Relaxed structures from a DFT study of CH3C(C)C(CH)CH2 adsorbed on Ru(10-15)

They can include metastable forms and reference structures, such as a clean host or a free molecule. Learned potentials proposed many of the starting structures, and made any amorphous part.

A slab (C6H6Ru80), relaxed in rev-vdW-DF2 with the first 40 atoms held:
92
Lattice="12.5651 0 0 -1.1695 10.7792 0 0 0 25" pbc="T T F"
Ru 6.883 0.747 6
Ru 6.591 3.442 6
Ru 6.299 6.136 6
Ru 6.006 8.831 6
Ru 0.308 0.034 6.134
Ru 0.016 2.728 6.134
Ru -0.276 5.423 6.134
Ru -0.569 8.118 6.134
Ru 4.544 1.856 6.803
Ru 4.252 4.551 6.803
Ru 3.96 7.246 6.803
Ru 3.667 9.941 6.803
Ru 10.535 1.143 6.937
Ru 10.242 3.838 6.937
Ru 9.95 6.533 6.937
Ru 9.657 9.227 6.937
Ru 2.498 0.271 7.607
Ru 2.205 2.966 7.607
Ru 1.913 5.661 7.607
Ru 1.621 8.355 7.607
Ru 8.196 2.252 7.741
Ru 7.903 4.947 7.741
Ru 7.611 7.642 7.741
Ru 7.318 10.337 7.741
Ru 0.159 1.381 8.411
Ru -0.134 4.075 8.411
Ru -0.426 6.77 8.411
Ru -0.718 9.465 8.411
Ru 6.149 0.667 8.544
Ru 5.857 3.362 8.544
Ru 5.564 6.057 8.544
Ru 5.272 8.752 8.544
Ru 10.385 2.49 9.214
Ru 10.092 5.185 9.214
Ru 9.8 7.88 9.214
Ru 9.508 10.574 9.214
Ru 3.81 1.777 9.348
Ru 3.518 4.471 9.348
Ru 3.225 7.166 9.348
Ru 2.933 9.861 9.348
Ru 8.364 0.905 10.017
Ru 8.052 3.599 10.007
Ru 7.761 6.297 10.021
Ru 7.441 8.991 10.001
Ru 1.77 0.194 10.114
Ru 1.475 2.889 10.107
Ru 1.189 5.582 10.107
Ru 0.89 8.28 10.114
Ru 5.997 2.022 10.799
Ru 5.718 4.703 10.796
Ru 5.386 7.387 10.782
Ru 5.103 10.092 10.784
Ru 11.978 1.288 10.949
Ru 11.685 4.005 10.925
Ru 11.388 6.694 10.943
Ru 11.116 9.392 10.957
Ru 3.925 0.428 11.643
Ru 3.634 3.126 11.65
Ru 3.041 8.499 11.628
Ru 9.646 2.431 11.726
Ru 9.334 5.101 11.74
Ru 3.346 5.806 11.653
Ru 9.072 7.781 11.73
Ru 8.781 10.516 11.797
Ru 1.599 1.543 12.331
Ru 1.293 4.231 12.316
Ru 1.002 6.927 12.323
Ru 0.743 9.628 12.335
Ru 7.61 0.875 12.494
Ru 7.261 3.518 12.47
Ru 6.938 6.18 12.477
Ru 6.665 8.844 12.582
Ru 12.286 0.006 13.127
Ru 11.9 2.688 13.082
Ru 11.602 5.341 13.086
Ru 11.408 8.024 13.112
Ru 5.273 1.98 13.232
Ru 5.024 4.626 13.232
Ru 4.696 7.28 13.238
Ru 4.405 10.046 13.257
C 8.469 9.099 13.432
H 9.228 8.259 13.741
C 6.232 10.244 14.022
C 8.631 10.3 14.232
C 8.521 0.198 14.525
C 9.912 10.614 14.861
H 9.095 2.092 15.404
H 10.388 9.746 15.355
H 11.088 0.715 15.516
C 8.439 1.233 15.615
H 7.411 1.606 15.71
H 8.745 0.796 16.582

A slab (C6H6Ru80), relaxed in rev-vdW-DF2 with the first 40 atoms held:
92
Lattice="12.5651 0 0 -1.1695 10.7792 0 0 0 25" pbc="T T F"
Ru 6.883 0.747 6
Ru 6.591 3.442 6
Ru 6.299 6.136 6
Ru 6.006 8.831 6
Ru 0.308 0.034 6.134
Ru 0.016 2.728 6.134
Ru -0.276 5.423 6.134
Ru -0.569 8.118 6.134
Ru 4.544 1.856 6.803
Ru 4.252 4.551 6.803
Ru 3.96 7.246 6.803
Ru 3.667 9.941 6.803
Ru 10.535 1.143 6.937
Ru 10.242 3.838 6.937
Ru 9.95 6.533 6.937
Ru 9.657 9.227 6.937
Ru 2.498 0.271 7.607
Ru 2.205 2.966 7.607
Ru 1.913 5.661 7.607
Ru 1.621 8.355 7.607
Ru 8.196 2.252 7.741
Ru 7.903 4.947 7.741
Ru 7.611 7.642 7.741
Ru 7.318 10.337 7.741
Ru 0.159 1.381 8.411
Ru -0.134 4.075 8.411
Ru -0.426 6.77 8.411
Ru -0.718 9.465 8.411
Ru 6.149 0.667 8.544
Ru 5.857 3.362 8.544
Ru 5.564 6.057 8.544
Ru 5.272 8.752 8.544
Ru 10.385 2.49 9.214
Ru 10.092 5.185 9.214
Ru 9.8 7.88 9.214
Ru 9.508 10.574 9.214
Ru 3.81 1.777 9.348
Ru 3.518 4.471 9.348
Ru 3.225 7.166 9.348
Ru 2.933 9.861 9.348
Ru 8.349 0.912 10.009
Ru 8.043 3.592 9.974
Ru 7.752 6.292 10.011
Ru 7.481 8.987 10.022
Ru 1.76 0.197 10.117
Ru 1.473 2.882 10.113
Ru 1.185 5.583 10.116
Ru 0.897 8.286 10.112
Ru 5.991 2.008 10.802
Ru 5.701 4.708 10.807
Ru 5.413 7.411 10.796
Ru 5.124 10.091 10.799
Ru 11.713 3.986 10.935
Ru 11.405 6.691 10.91
Ru 11.093 9.379 10.945
Ru 11.96 1.311 10.969
Ru 3.931 0.433 11.643
Ru 3.634 3.111 11.629
Ru 3.343 5.82 11.641
Ru 3.051 8.515 11.637
Ru 8.753 10.507 11.742
Ru 9.659 2.382 11.792
Ru 9.352 5.16 11.767
Ru 9.017 7.77 11.844
Ru 1.337 4.213 12.328
Ru 1.022 6.952 12.327
Ru 0.73 9.642 12.318
Ru 1.562 1.533 12.357
Ru 7.528 0.78 12.477
Ru 7.221 3.514 12.515
Ru 6.902 6.236 12.492
Ru 6.668 8.907 12.479
Ru 11.694 5.389 13.098
Ru 11.277 8.034 13.088
Ru 11.038 10.699 13.1
Ru 5.294 1.926 13.236
Ru 11.969 2.699 13.17
Ru 4.974 4.642 13.236
Ru 4.706 7.337 13.233
Ru 4.429 10.028 13.235
C 9.175 3.733 13.275
C 9.855 6.438 13.426
H 8.14 3.546 14.005
C 10.132 4.159 14.328
C 10.164 5.608 14.594
C 10.869 3.104 15.007
H 10.312 2.175 15.185
H 11.521 3.397 15.838
H 10.638 7.24 15.92
C 10.464 6.156 15.964
H 11.351 5.685 16.415
H 9.608 5.971 16.637

A slab (C6H6Ru80), relaxed in rev-vdW-DF2 with the first 40 atoms held:
92
Lattice="12.5651 0 0 -1.1695 10.7792 0 0 0 25" pbc="T T F"
Ru 6.883 0.747 6
Ru 6.591 3.442 6
Ru 6.299 6.136 6
Ru 6.006 8.831 6
Ru 0.308 0.034 6.134
Ru 0.016 2.728 6.134
Ru -0.276 5.423 6.134
Ru -0.569 8.118 6.134
Ru 4.544 1.856 6.803
Ru 4.252 4.551 6.803
Ru 3.96 7.246 6.803
Ru 3.667 9.941 6.803
Ru 10.535 1.143 6.937
Ru 10.242 3.838 6.937
Ru 9.95 6.533 6.937
Ru 9.657 9.227 6.937
Ru 2.498 0.271 7.607
Ru 2.205 2.966 7.607
Ru 1.913 5.661 7.607
Ru 1.621 8.355 7.607
Ru 8.196 2.252 7.741
Ru 7.903 4.947 7.741
Ru 7.611 7.642 7.741
Ru 7.318 10.337 7.741
Ru 0.159 1.381 8.411
Ru -0.134 4.075 8.411
Ru -0.426 6.77 8.411
Ru -0.718 9.465 8.411
Ru 6.149 0.667 8.544
Ru 5.857 3.362 8.544
Ru 5.564 6.057 8.544
Ru 5.272 8.752 8.544
Ru 10.385 2.49 9.214
Ru 10.092 5.185 9.214
Ru 9.8 7.88 9.214
Ru 9.508 10.574 9.214
Ru 3.81 1.777 9.348
Ru 3.518 4.471 9.348
Ru 3.225 7.166 9.348
Ru 2.933 9.861 9.348
Ru 8.353 0.903 10
Ru 8.054 3.598 10.005
Ru 7.763 6.295 10.007
Ru 7.479 8.992 10.001
Ru 1.777 0.191 10.133
Ru 1.465 2.894 10.098
Ru 1.161 5.59 10.101
Ru 0.896 8.275 10.127
Ru 5.99 2.014 10.807
Ru 5.685 4.706 10.809
Ru 5.408 7.402 10.805
Ru 5.12 10.098 10.792
Ru 11.967 1.291 10.935
Ru 11.658 3.999 10.91
Ru 11.387 6.687 10.928
Ru 11.093 9.379 10.93
Ru 3.38 5.828 11.611
Ru 3.947 0.419 11.652
Ru 3.667 3.108 11.669
Ru 9.047 7.804 11.741
Ru 3.063 8.521 11.651
Ru 8.77 10.487 11.737
Ru 9.622 2.39 11.754
Ru 9.308 5.102 11.765
Ru 0.699 9.604 12.335
Ru 1.562 1.514 12.356
Ru 1.238 4.192 12.421
Ru 0.977 6.962 12.433
Ru 7.558 0.824 12.463
Ru 7.312 3.508 12.459
Ru 6.978 6.207 12.469
Ru 6.682 8.897 12.461
Ru 11.785 2.644 13.072
Ru 11.487 5.334 13.076
Ru 11.308 8.037 13.075
Ru 10.999 10.716 13.078
Ru 4.472 10.026 13.227
Ru 5.398 1.892 13.289
Ru 5.071 4.639 13.337
Ru 4.798 7.383 13.262
C 2.226 5.699 13.353
C 2.583 3.128 13.535
H 2.366 2.098 14.039
C 3.138 5.358 14.445
C 3.382 3.933 14.501
C 4.565 3.347 15.089
H 4.533 2.234 15.229
H 3.643 7.344 15.226
C 3.383 6.314 15.581
H 5.081 3.826 15.927
H 2.447 6.454 16.153
H 4.173 5.972 16.261

A slab (C6H6Ru80), relaxed in rev-vdW-DF2 with the first 40 atoms held:
92
Lattice="12.5651 0 0 -1.1695 10.7792 0 0 0 25" pbc="T T F"
Ru 6.883 0.747 6
Ru 6.591 3.442 6
Ru 6.299 6.136 6
Ru 6.006 8.831 6
Ru 0.308 0.034 6.134
Ru 0.016 2.728 6.134
Ru -0.276 5.423 6.134
Ru -0.569 8.118 6.134
Ru 4.544 1.856 6.803
Ru 4.252 4.551 6.803
Ru 3.96 7.246 6.803
Ru 3.667 9.941 6.803
Ru 10.535 1.143 6.937
Ru 10.242 3.838 6.937
Ru 9.95 6.533 6.937
Ru 9.657 9.227 6.937
Ru 2.498 0.271 7.607
Ru 2.205 2.966 7.607
Ru 1.913 5.661 7.607
Ru 1.621 8.355 7.607
Ru 8.196 2.252 7.741
Ru 7.903 4.947 7.741
Ru 7.611 7.642 7.741
Ru 7.318 10.337 7.741
Ru 0.159 1.381 8.411
Ru -0.134 4.075 8.411
Ru -0.426 6.77 8.411
Ru -0.718 9.465 8.411
Ru 6.149 0.667 8.544
Ru 5.857 3.362 8.544
Ru 5.564 6.057 8.544
Ru 5.272 8.752 8.544
Ru 10.385 2.49 9.214
Ru 10.092 5.185 9.214
Ru 9.8 7.88 9.214
Ru 9.508 10.574 9.214
Ru 3.81 1.777 9.348
Ru 3.518 4.471 9.348
Ru 3.225 7.166 9.348
Ru 2.933 9.861 9.348
Ru 8.312 0.908 10.002
Ru 8.057 3.602 10.013
Ru 7.758 6.293 10.011
Ru 7.45 8.983 10.001
Ru 1.766 0.19 10.115
Ru 1.474 2.888 10.115
Ru 1.183 5.584 10.111
Ru 0.887 8.279 10.122
Ru 5.992 2.014 10.795
Ru 5.697 4.71 10.8
Ru 5.42 7.402 10.8
Ru 5.133 10.101 10.812
Ru 11.679 3.993 10.948
Ru 11.377 6.694 10.945
Ru 11.107 9.389 10.942
Ru 11.992 1.295 10.959
Ru 3.925 0.427 11.647
Ru 3.639 3.124 11.633
Ru 3.344 5.818 11.639
Ru 3.044 8.506 11.637
Ru 9.644 2.432 11.745
Ru 9.323 5.112 11.745
Ru 8.742 10.521 11.703
Ru 9.067 7.758 11.767
Ru 1.632 1.545 12.329
Ru 1.29 4.234 12.327
Ru 0.986 6.92 12.329
Ru 0.713 9.632 12.335
Ru 7.227 3.55 12.476
Ru 6.946 6.169 12.485
Ru 7.5 0.814 12.6
Ru 6.634 8.88 12.593
Ru 12.015 2.674 13.13
Ru 11.602 5.356 13.088
Ru 11.363 8.025 13.107
Ru 5.301 1.939 13.236
Ru 5 4.63 13.235
Ru 4.716 7.321 13.236
C 8.579 9.085 13.193
Ru 4.405 10.016 13.241
Ru 10.978 10.775 13.175
C 9.399 0.985 13.395
H 9.498 2.158 13.598
C 9.274 9.675 14.331
C 10.338 0.358 14.354
C 11.36 1.161 14.983
H 11.126 2.239 15.142
H 10.055 7.883 15.279
C 9.623 8.866 15.555
H 11.96 0.76 15.804
H 8.701 8.648 16.124
H 10.327 9.385 16.218

A slab (C6H6Ru80), relaxed in rev-vdW-DF2 with the first 40 atoms held:
92
Lattice="12.5651 0 0 -1.1695 10.7792 0 0 0 25" pbc="T T F"
Ru 6.883 0.747 6
Ru 6.591 3.442 6
Ru 6.299 6.136 6
Ru 6.006 8.831 6
Ru 0.308 0.034 6.134
Ru 0.016 2.728 6.134
Ru -0.276 5.423 6.134
Ru -0.569 8.118 6.134
Ru 4.544 1.856 6.803
Ru 4.252 4.551 6.803
Ru 3.96 7.246 6.803
Ru 3.667 9.941 6.803
Ru 10.535 1.143 6.937
Ru 10.242 3.838 6.937
Ru 9.95 6.533 6.937
Ru 9.657 9.227 6.937
Ru 2.498 0.271 7.607
Ru 2.205 2.966 7.607
Ru 1.913 5.661 7.607
Ru 1.621 8.355 7.607
Ru 8.196 2.252 7.741
Ru 7.903 4.947 7.741
Ru 7.611 7.642 7.741
Ru 7.318 10.337 7.741
Ru 0.159 1.381 8.411
Ru -0.134 4.075 8.411
Ru -0.426 6.77 8.411
Ru -0.718 9.465 8.411
Ru 6.149 0.667 8.544
Ru 5.857 3.362 8.544
Ru 5.564 6.057 8.544
Ru 5.272 8.752 8.544
Ru 10.385 2.49 9.214
Ru 10.092 5.185 9.214
Ru 9.8 7.88 9.214
Ru 9.508 10.574 9.214
Ru 3.81 1.777 9.348
Ru 3.518 4.471 9.348
Ru 3.225 7.166 9.348
Ru 2.933 9.861 9.348
Ru 8.337 0.904 10.023
Ru 8.058 3.596 10.002
Ru 7.761 6.298 10.014
Ru 7.463 8.99 9.985
Ru 1.769 0.194 10.112
Ru 1.472 2.889 10.118
Ru 1.186 5.578 10.123
Ru 0.89 8.268 10.122
Ru 5.992 2.029 10.806
Ru 5.723 4.703 10.787
Ru 5.425 7.408 10.791
Ru 5.116 10.088 10.807
Ru 11.969 1.305 10.919
Ru 11.668 3.997 10.931
Ru 11.375 6.691 10.924
Ru 11.065 9.381 10.934
Ru 3.933 0.43 11.588
Ru 3.044 8.513 11.645
Ru 9.62 2.4 11.748
Ru 3.618 3.112 11.655
Ru 9.332 5.107 11.742
Ru 3.34 5.816 11.651
Ru 9.038 7.798 11.749
Ru 8.717 10.489 11.75
Ru 1.269 4.245 12.323
Ru 1.013 6.886 12.315
Ru 0.728 9.61 12.333
Ru 1.575 1.559 12.367
Ru 7.53 0.82 12.479
Ru 7.297 3.53 12.465
Ru 6.954 6.204 12.474
Ru 6.711 8.888 12.467
Ru 11.83 2.657 13.078
Ru 11.586 5.377 13.079
Ru 10.9 10.778 13.135
Ru 5.022 4.61 13.214
Ru 4.733 7.352 13.22
Ru 11.26 7.993 13.16
Ru 5.258 1.955 13.28
Ru 4.395 10.002 13.274
C -0.396 9.559 14.088
C 4.26 0.452 14.323
C 2.766 0.317 14.353
C 1.979 1.513 14.521
C 0.971 9.767 14.512
H 2.544 2.426 14.735
H 2.749 8.644 15.03
H 1.061 1.4 15.114
H 1.215 7.737 15.197
C 1.687 8.722 15.328
H 4.681 0.517 15.359
H 1.655 8.99 16.399

A slab (C6H6Ru80), relaxed in rev-vdW-DF2 with the first 40 atoms held:
92
Lattice="12.5651 0 0 -1.1695 10.7792 0 0 0 25" pbc="T T F"
Ru 6.883 0.747 6
Ru 6.591 3.442 6
Ru 6.299 6.136 6
Ru 6.006 8.831 6
Ru 0.308 0.034 6.134
Ru 0.016 2.728 6.134
Ru -0.276 5.423 6.134
Ru -0.569 8.118 6.134
Ru 4.544 1.856 6.803
Ru 4.252 4.551 6.803
Ru 3.96 7.246 6.803
Ru 3.667 9.941 6.803
Ru 10.535 1.143 6.937
Ru 10.242 3.838 6.937
Ru 9.95 6.533 6.937
Ru 9.657 9.227 6.937
Ru 2.498 0.271 7.607
Ru 2.205 2.966 7.607
Ru 1.913 5.661 7.607
Ru 1.621 8.355 7.607
Ru 8.196 2.252 7.741
Ru 7.903 4.947 7.741
Ru 7.611 7.642 7.741
Ru 7.318 10.337 7.741
Ru 0.159 1.381 8.411
Ru -0.134 4.075 8.411
Ru -0.426 6.77 8.411
Ru -0.718 9.465 8.411
Ru 6.149 0.667 8.544
Ru 5.857 3.362 8.544
Ru 5.564 6.057 8.544
Ru 5.272 8.752 8.544
Ru 10.385 2.49 9.214
Ru 10.092 5.185 9.214
Ru 9.8 7.88 9.214
Ru 9.508 10.574 9.214
Ru 3.81 1.777 9.348
Ru 3.518 4.471 9.348
Ru 3.225 7.166 9.348
Ru 2.933 9.861 9.348
Ru 8.351 0.899 10.009
Ru 8.064 3.607 10.022
Ru 7.751 6.296 10.01
Ru 7.457 8.996 9.975
Ru 1.765 0.196 10.11
Ru 1.468 2.879 10.117
Ru 1.191 5.572 10.113
Ru 0.891 8.276 10.117
Ru 5.997 2.025 10.8
Ru 5.707 4.7 10.796
Ru 5.409 7.406 10.808
Ru 5.113 10.104 10.8
Ru 11.677 3.998 10.944
Ru 11.404 6.689 10.911
Ru 11.127 9.398 10.934
Ru 11.964 1.285 10.969
Ru 3.937 0.431 11.638
Ru 3.631 3.112 11.635
Ru 3.345 5.818 11.642
Ru 3.046 8.505 11.633
Ru 9.634 2.396 11.741
Ru 9.301 5.125 11.847
Ru 9.071 7.747 11.767
Ru 8.777 10.525 11.791
Ru 1.316 4.213 12.32
Ru 1.025 6.901 12.329
Ru 0.748 9.647 12.328
Ru 1.567 1.531 12.356
Ru 7.518 0.855 12.477
Ru 7.251 3.511 12.481
Ru 6.908 6.17 12.492
Ru 6.639 8.898 12.513
Ru 11.908 2.695 13.101
Ru 11.567 5.35 13.088
Ru 11.408 8.023 13.098
Ru 5.306 1.936 13.236
Ru 5 4.622 13.231
Ru 4.688 7.315 13.241
Ru 4.412 10.032 13.233
Ru 11.1 10.71 13.17
C 8.595 9.103 13.275
C 9.835 6.607 13.425
H 7.545 9.066 14.004
C 9.621 8.891 14.329
C 9.96 7.482 14.594
C 10.115 10.08 15.008
H 10.542 0.089 15.186
H 10.814 9.931 15.839
H 10.768 5.986 15.916
C 10.369 7.009 15.964
H 11.135 7.656 16.417
H 9.492 7.007 16.635
